Relaxed structures from a DFT study of one Nb atom on free-standing monolayer h-BN with a six-atom hole (one ring) whose 6 rim atoms each carry one H

They can include metastable forms and reference structures, such as a clean host or a free molecule. Learned potentials proposed many of the starting structures, and made any amorphous part.

A slab (B33H6N33Nb, net moment 1 μB), relaxed in r2SCAN+rVV10:
73
Lattice="14.9964 0 0 -7.4982 12.9873 0 0 0 14" pbc="T T F"
H 5.426 11.686 5.844
H 13.455 0.952 5.971
H 0.013 2.04 6.47
N 0.015 2.996 6.8
N 4.972 11.52 6.761
N 11.247 0.717 6.866
B 12.572 1.392 6.905
H -5.807 11.997 6.9
B 3.711 12.283 6.9
B 10.011 1.45 6.984
N 10.01 2.892 7.034
N 12.521 2.873 6.967
B -1.252 3.631 6.964
B 1.256 3.642 7.01
B 11.275 3.598 7.04
N 3.748 0.741 7.131
N 6.254 0.736 7.141
N 8.753 0.732 7.067
B 2.531 1.482 7.145
B 5.009 1.46 7.125
B 7.507 1.457 7.103
N 2.508 2.901 7.065
N 5.008 2.902 7.118
N 7.508 2.899 7.099
B 3.763 3.627 7.11
B 6.262 3.622 7.122
B 8.765 3.617 7.088
N -1.247 5.07 7.134
N 6.258 5.066 7.144
N 8.757 5.062 7.128
N 11.258 5.053 7.12
B 10.01 5.78 7.146
B 4.989 10.084 7.079
N -4.934 11.518 7.082
N 2.492 11.552 7.088
B -3.739 12.274 7.149
B 1.244 12.281 7.126
N 1.26 5.074 7.169
N 3.759 5.067 7.155
B -2.495 5.782 7.173
B 0.002 5.787 7.187
B 2.506 5.787 7.203
B 5.009 5.786 7.166
B 7.51 5.786 7.157
N -2.496 7.225 7.246
N 5.005 7.231 7.191
N 7.503 7.233 7.193
N 10 7.23 7.191
B -3.743 7.945 7.243
B 3.751 7.942 7.228
B 6.255 7.951 7.196
B 8.75 7.96 7.202
N 1.251 9.392 7.24
N 3.746 9.387 7.192
N 6.243 9.404 7.22
B -4.988 10.107 7.212
B 0 10.114 7.243
B 2.493 10.111 7.17
N -2.489 11.558 7.227
N 0.002 11.557 7.207
B -1.245 12.28 7.196
Nb 6.814 12.779 7.194
H 1.473 0.884 7.257
N 0.004 7.229 7.255
N 2.504 7.228 7.252
B -1.248 7.948 7.263
B 1.251 7.948 7.257
N -3.741 9.384 7.267
N -1.246 9.392 7.271
N 8.738 9.412 7.256
B -2.495 10.113 7.257
B 7.488 10.124 7.406
H 7.513 11.133 8.156

A slab (B33H6N33Nb, net moment 1 μB), relaxed in r2SCAN+rVV10:
73
Lattice="14.9964 0 0 -7.4982 12.9873 0 0 0 14" pbc="T T F"
H 5.597 11.922 5.986
H 13.585 0.795 6.453
H 7.484 11.269 6.6
N 4.944 11.528 6.668
N 6.236 9.37 6.791
B 4.976 10.076 6.786
B 7.489 10.066 6.767
B 3.687 12.282 6.785
N 8.731 0.72 6.91
N 11.221 0.714 6.851
B 9.986 1.442 6.902
N 7.49 7.212 6.933
B 6.24 7.922 6.902
B 8.742 7.928 6.935
N 3.737 9.376 6.927
N 8.731 9.379 6.895
B 2.478 10.099 6.929
N 2.467 11.538 6.876
B 1.223 12.268 6.925
N 6.241 0.723 6.999
B 4.999 1.448 7.042
B 7.489 1.444 6.963
H -0.008 1.948 6.965
N 4.997 2.89 7.047
N 7.493 2.886 6.979
N 9.99 2.882 6.969
B 6.248 3.608 7.01
B 8.747 3.603 6.977
B 11.255 3.59 7.002
N 8.742 5.048 6.981
N 11.243 5.043 7.005
N 6.244 5.051 7
B -2.509 5.771 7.041
B 4.994 5.769 7.016
B 7.495 5.766 6.973
B 9.996 5.764 6.986
N -2.509 7.216 7.029
N 2.492 7.218 7.05
N 4.991 7.214 6.974
N 9.989 7.211 6.975
B -3.756 7.934 6.993
B -1.261 7.936 7.039
B 1.238 7.936 7.04
B 3.739 7.93 6.99
N -3.758 9.375 6.985
N -1.261 9.379 7.02
N 1.237 9.378 6.995
B -5.002 10.101 6.956
B -2.51 10.101 7.009
B -0.015 10.101 6.999
N -4.958 11.518 7.004
N -2.505 11.544 7.019
N -0.017 11.542 6.978
H -5.827 12.027 7.018
B -3.752 12.266 7.039
B -1.261 12.267 7.001
N 3.747 0.73 7.081
B 2.528 1.466 7.142
N 2.504 2.891 7.116
N 12.497 2.87 7.056
N -0.004 2.951 7.09
B -1.268 3.61 7.082
B 1.244 3.618 7.114
B 3.752 3.614 7.077
N -1.261 5.059 7.081
N 1.247 5.061 7.118
N 3.746 5.055 7.066
B -0.011 5.773 7.091
B 2.493 5.775 7.084
N -0.009 7.218 7.065
H 1.491 0.869 7.231
B 12.509 1.399 7.171
Nb 6.334 12.816 8.014

A slab (B33H6N33Nb, net moment 1 μB), relaxed in r2SCAN+rVV10:
73
Lattice="14.9964 0 0 -7.4982 12.9873 0 0 0 14" pbc="T T F"
H 5.782 11.998 5.705
H 13.481 0.857 5.861
H 7.481 11.248 5.862
N 11.219 0.725 5.951
B 9.965 1.441 6.019
B 12.448 1.455 5.953
N 9.973 2.88 6.041
N 12.469 2.878 6.033
B 11.221 3.603 6.05
N 7.479 7.199 6.041
B 6.229 7.912 6.019
N 3.723 9.36 6.039
N 6.236 9.355 5.952
N 8.725 9.362 6.034
B 4.977 10.065 6.011
B 7.482 10.055 5.954
N 2.468 11.534 6.039
N 4.94 11.512 5.974
B 3.706 12.267 6.011
N 6.23 0.713 6.125
N 8.724 0.713 6.06
B 7.476 1.435 6.095
N 4.982 2.878 6.143
N 7.477 2.877 6.091
B -1.271 3.607 6.09
B 6.23 3.598 6.111
B 8.724 3.6 6.07
N -1.274 5.049 6.092
N 1.233 5.048 6.131
N 3.731 5.042 6.125
N 6.229 5.039 6.091
N 8.727 5.04 6.072
N 11.225 5.043 6.072
B -2.521 5.765 6.082
B -0.02 5.765 6.11
B 2.48 5.763 6.119
B 4.979 5.76 6.095
B 7.478 5.758 6.07
B 9.977 5.761 6.072
N -2.519 7.205 6.087
N -0.02 7.207 6.102
N 2.478 7.204 6.094
N 4.978 7.2 6.06
N 9.978 7.202 6.072
B -3.767 7.924 6.082
B -1.269 7.927 6.097
B 1.229 7.926 6.094
B 3.726 7.919 6.067
B 8.729 7.918 6.051
N -3.764 9.362 6.093
N -1.268 9.369 6.102
N 1.228 9.369 6.08
B -5.011 10.085 6.092
B -2.517 10.09 6.111
B -0.021 10.091 6.094
B 2.474 10.088 6.056
N -2.512 11.533 6.131
N -0.022 11.534 6.095
B -1.268 12.256 6.119
B 1.222 12.257 6.067
N 3.733 0.718 6.181
H 1.474 0.853 6.235
B 4.985 1.436 6.152
B 2.509 1.45 6.202
H -0.023 1.935 6.174
N -0.022 2.939 6.15
N 2.487 2.876 6.18
B 1.23 3.606 6.158
B 3.735 3.602 6.152
N -4.965 11.501 6.152
H -5.835 12.003 6.176
B -3.762 12.252 6.16
Nb 5.076 11.59 8.295

A slab (B33H6N33Nb, net moment 1 μB), relaxed in r2SCAN+rVV10:
73
Lattice="14.9964 0 0 -7.4982 12.9873 0 0 0 14" pbc="T T F"
H -5.633 11.931 5.97
H 1.383 0.801 6.469
H 7.489 11.276 6.595
N -4.974 11.535 6.642
B 7.48 10.072 6.745
N 3.746 0.72 6.829
N 8.733 9.376 6.761
B -5.005 10.082 6.755
N -2.495 11.544 6.837
B -3.715 12.288 6.754
N 6.237 0.726 6.874
B 4.983 1.448 6.874
B 7.479 1.45 6.924
N 4.978 2.888 6.943
N 7.476 2.892 6.942
B 6.221 3.609 6.946
N 6.226 5.054 6.949
B 7.473 5.771 6.938
N 4.98 7.217 6.941
N 7.479 7.218 6.899
N 9.978 7.219 6.935
B -3.766 7.936 6.95
B 6.227 7.934 6.901
B 8.729 7.927 6.867
N -3.765 9.382 6.89
N 3.73 9.38 6.946
N 6.238 9.385 6.862
B -2.506 10.105 6.889
B 4.974 10.107 6.918
N -0.011 11.548 6.935
B -1.251 12.274 6.885
N 8.728 0.729 6.955
N 11.222 0.736 7.025
B 9.97 1.454 6.995
H -0.019 1.952 6.977
N 2.473 2.877 7.044
N 9.972 2.896 7.003
B 3.714 3.596 6.981
B 8.721 3.614 6.971
B 11.218 3.62 7.035
N 3.726 5.05 6.978
N 8.725 5.057 6.963
N 11.222 5.061 7.026
B -2.521 5.781 7.043
B 2.481 5.777 7.01
B 4.973 5.769 6.954
B 9.974 5.775 6.977
N -2.52 7.224 7.008
N -0.019 7.224 7.025
N 2.482 7.222 6.993
B -1.265 7.942 6.999
B 1.233 7.942 7
B 3.729 7.939 6.957
N -1.265 9.384 6.952
N 1.233 9.385 6.978
B -0.013 10.106 6.956
B 2.482 10.106 6.966
N 4.93 11.523 6.958
N 2.477 11.55 6.972
H 5.798 12.033 6.97
B 1.234 12.273 6.956
B 3.724 12.272 6.988
H 13.48 0.873 7.135
B 12.442 1.472 7.076
N 12.465 2.896 7.071
N -0.023 2.957 7.082
B -1.271 3.623 7.083
B 1.24 3.617 7.067
N -1.275 5.067 7.08
N 1.233 5.066 7.053
B -0.017 5.779 7.056
B 2.463 1.408 7.163
Nb -6.327 12.814 8.03

A slab (B33H6N33Nb, net moment 1 μB), relaxed in r2SCAN+rVV10:
73
Lattice="14.9964 0 0 -7.4982 12.9873 0 0 0 14" pbc="T T F"
H 1.565 0.947 5.893
H 5.774 11.933 5.935
N 4.909 11.49 6.22
B 3.729 12.256 6.405
N 11.238 0.724 6.486
B 2.499 1.443 6.546
B 4.985 10.084 6.461
N 2.479 11.545 6.539
N 8.733 0.725 6.596
H 13.508 0.837 6.605
B 9.981 1.447 6.571
B 12.454 1.454 6.592
N 9.983 2.888 6.637
B 1.237 7.938 6.647
B 3.737 7.938 6.631
N 1.232 9.381 6.618
N 3.728 9.373 6.568
N 6.248 9.412 6.609
B -0.013 10.101 6.647
B 2.485 10.098 6.566
N -0.014 11.546 6.636
B 1.237 12.267 6.593
N 3.731 0.713 6.719
N 6.235 0.724 6.694
B 4.989 1.448 6.714
B 7.486 1.449 6.655
N 2.481 2.872 6.692
N 4.984 2.887 6.704
N 7.484 2.89 6.674
N 12.483 2.877 6.683
B -1.264 3.618 6.743
B 1.238 3.622 6.732
B 3.734 3.609 6.716
B 6.235 3.616 6.695
B 8.732 3.615 6.675
B 11.23 3.611 6.668
N -1.268 5.059 6.691
N 1.24 5.061 6.684
N 3.737 5.052 6.707
N 6.235 5.057 6.702
N 8.732 5.056 6.715
N 11.231 5.052 6.696
B -2.515 5.775 6.691
B -0.014 5.776 6.684
B 2.488 5.779 6.679
B 4.988 5.785 6.69
B 7.483 5.788 6.721
B 9.981 5.778 6.724
N -2.513 7.216 6.7
N -0.015 7.218 6.67
N 2.485 7.217 6.654
N 4.991 7.227 6.653
N 7.485 7.227 6.747
B -1.264 7.936 6.687
B 6.244 7.972 6.67
N -1.264 9.381 6.694
N -2.509 11.545 6.736
B -1.256 12.269 6.677
N -0.011 2.963 6.84
N 9.983 7.22 6.771
B -3.764 7.93 6.755
B 8.73 7.954 6.818
N -3.758 9.375 6.811
B -2.51 10.096 6.754
B 7.487 10.21 6.835
B -3.736 12.27 6.849
Nb -7.021 12.485 6.808
N 8.738 9.389 6.938
H -0.005 1.961 6.971
B -5.009 10.062 6.969
N -4.98 11.537 7.158
H 7.303 11.083 7.875
H -5.302 11.79 8.107

A slab (B33H6N33Nb, net moment 1 μB), relaxed in r2SCAN+rVV10:
73
Lattice="14.9964 0 0 -7.4982 12.9873 0 0 0 14" pbc="T T F"
H 5.557 11.72 5.744
H 13.506 0.927 6.3
H -5.806 11.976 6.488
B 12.461 1.475 6.647
N 4.975 11.511 6.572
N 11.24 0.73 6.663
N -4.927 11.521 6.728
B 3.73 12.27 6.692
B 9.986 1.46 6.802
N 9.995 2.898 6.844
N 12.495 2.889 6.806
B -4.996 10.1 6.835
B 4.991 10.059 6.836
N 8.747 0.735 6.888
B 7.496 1.459 6.942
H 0.022 1.958 6.869
N 7.498 2.901 6.947
B -1.248 3.628 6.908
B 8.744 3.628 6.908
B 11.24 3.626 6.856
N 8.746 5.067 6.926
N 11.243 5.064 6.907
B 9.992 5.798 6.911
N 9.992 7.237 6.902
B -3.751 7.949 6.937
B 8.738 7.983 6.901
N -3.74 9.384 6.93
N 6.235 9.39 6.933
N 8.738 9.419 6.863
N 2.501 11.557 6.883
B -3.744 12.27 6.923
B 1.247 12.279 6.928
N 3.748 0.735 7.039
N 6.251 0.736 6.983
B 5.003 1.458 7.019
N 5.001 2.899 7.046
N 0.003 2.963 6.961
B 6.25 3.626 7.002
N -1.255 5.066 6.976
N 6.249 5.065 7.005
B -2.503 5.788 6.952
B -0.002 5.784 7.043
B 4.999 5.785 7.034
B 7.498 5.797 6.966
N -2.499 7.225 6.976
N 4.995 7.224 7.013
N 7.497 7.234 6.959
B -1.252 7.947 7.013
B 3.745 7.936 7.035
B 6.249 7.957 6.971
N -1.246 9.39 7.01
N 1.249 9.391 7.022
N 3.736 9.378 6.969
B -2.499 10.109 6.974
B -0.001 10.112 7.013
B 2.495 10.105 6.957
B 7.484 10.214 7.031
N -2.49 11.555 6.995
N 0.005 11.557 6.996
B -1.248 12.277 6.999
N 2.501 2.89 7.138
B 1.252 3.628 7.077
B 3.754 3.621 7.084
N 1.251 5.067 7.091
N 3.749 5.061 7.074
B 2.499 5.783 7.092
N -0.001 7.226 7.051
N 2.495 7.223 7.081
B 1.248 7.946 7.058
B 2.537 1.465 7.201
Nb 6.956 12.407 7.343
H 1.506 0.85 7.418
H 7.584 10.908 8.256
